Relaxed structures: Pnma Co2Si(100) on Fm-3m Al(111)

4 cells of Co2Si(100) on 15 of Al(111), with [02-1] along [3-41]; the film is strained by +0.7% and −0.1% in the plane and +0.0% along its normal. The learned potential PET-MAD placed the film on the substrate, for up to three pairs of terminations. DFT then relaxed up to 6 Å on each side of the interface, with the rest of the substrate held and the rest of the film rigid, and the same atoms of each slab alone.

The strained slab of Pnma Co2Si(100) alone (80 Co and 40 Si atoms), relaxed in r2SCAN+rVV10:
120
Lattice="-2.8127 9.7434 0 -9.8444 -2.4359 0 0 0 24" pbc="T T F"
Co -9.722 -0.929 6.528
Co -3.042 3.334 6.528
Co -6.206 5.161 6.528
Co -9.371 6.988 6.528
Si -5.443 -0.825 6.632
Si -8.607 1.002 6.632
Si -1.927 5.265 6.632
Si -5.091 7.092 6.632
Si -2.051 1.396 7.064
Si -5.216 3.223 7.064
Si -8.38 5.05 7.064
Si -11.544 6.876 7.064
Co -3.231 -0.647 7.247
Co -6.395 1.18 7.247
Co -9.559 3.007 7.247
Co -2.879 7.27 7.247
Co -7.564 -0.845 7.752
Co -10.728 0.982 7.752
Co -4.048 5.245 7.752
Co -7.213 7.072 7.752
Co -4.075 1.543 8.088
Co -7.24 3.37 8.088
Co -10.404 5.197 8.088
Co -3.724 9.46 8.088
Si -9.604 -0.724 8.845
Si -2.923 3.539 8.845
Si -6.088 5.366 8.845
Si -9.252 7.193 8.845
Co -5.265 -0.516 8.857
Co -8.429 1.311 8.857
Co -1.749 5.574 8.857
Co -4.913 7.401 8.857
Si -3.079 -0.383 9.445
Si -6.243 1.444 9.445
Si -9.407 3.27 9.445
Si -2.727 7.533 9.445
Co -1.921 1.621 9.499
Co -5.085 3.448 9.499
Co -8.25 5.275 9.499
Co -11.414 7.102 9.499
Co -7.393 -0.548 10.154
Co -10.557 1.279 10.154
Co -3.877 5.542 10.154
Co -7.041 7.369 10.154
Co -4.26 1.224 10.53
Co -7.424 3.051 10.53
Co -10.589 4.878 10.53
Co -3.909 9.141 10.53
Co -9.728 -0.941 11.145
Co -3.048 3.321 11.145
Co -6.213 5.148 11.145
Co -9.377 6.975 11.145
Si -5.414 -0.773 11.31
Si -8.578 1.054 11.31
Si -1.898 5.317 11.31
Si -5.062 7.144 11.31
Si -2.069 1.364 11.782
Si -5.233 3.19 11.782
Si -8.397 5.017 11.782
Si -11.561 6.844 11.782
Co -3.228 -0.641 11.908
Co -6.393 1.186 11.908
Co -9.557 3.013 11.908
Co -2.877 7.276 11.908
Co -7.609 -0.922 12.553
Co -10.773 0.905 12.553
Co -4.093 5.168 12.553
Co -7.257 6.994 12.553
Co -4.038 1.609 12.903
Co -7.202 3.436 12.903
Co -10.367 5.263 12.903
Co -3.686 9.526 12.903
Co -5.266 -0.519 13.553
Co -8.43 1.308 13.553
Co -1.75 5.571 13.553
Co -4.914 7.397 13.553
Si -9.584 -0.689 13.703
Si -2.903 3.573 13.703
Si -6.068 5.4 13.703
Si -9.232 7.227 13.703
Si -3.076 -0.38 14.124
Si -6.24 1.447 14.124
Si -9.404 3.274 14.124
Si -2.724 7.537 14.124
Co -1.916 1.631 14.34
Co -5.08 3.458 14.34
Co -8.245 5.285 14.34
Co -11.409 7.112 14.34
Co -7.374 -0.517 14.959
Co -10.538 1.31 14.959
Co -3.858 5.572 14.959
Co -7.022 7.399 14.959
Co -4.26 1.223 15.239
Co -7.424 3.05 15.239
Co -10.589 4.877 15.239
Co -3.909 9.139 15.239
Co -9.739 -0.958 15.963
Co -3.059 3.304 15.963
Co -6.223 5.131 15.963
Co -9.387 6.958 15.963
Si -5.429 -0.802 16.445
Co -3.2 -0.594 16.447
Si -8.593 1.025 16.445
Co -6.364 1.233 16.447
Co -9.529 3.06 16.447
Si -1.913 5.287 16.445
Si -5.077 7.114 16.445
Co -2.848 7.323 16.447
Si -2.032 1.428 16.705
Si -5.197 3.255 16.705
Si -8.361 5.082 16.705
Si -11.525 6.909 16.705
Co -7.579 -0.873 17.231
Co -10.744 0.953 17.231
Co -4.064 5.216 17.231
Co -7.228 7.043 17.231
Co -4.199 1.327 17.472
Co -7.364 3.154 17.472
Co -10.528 4.981 17.472
Co -3.848 9.244 17.472
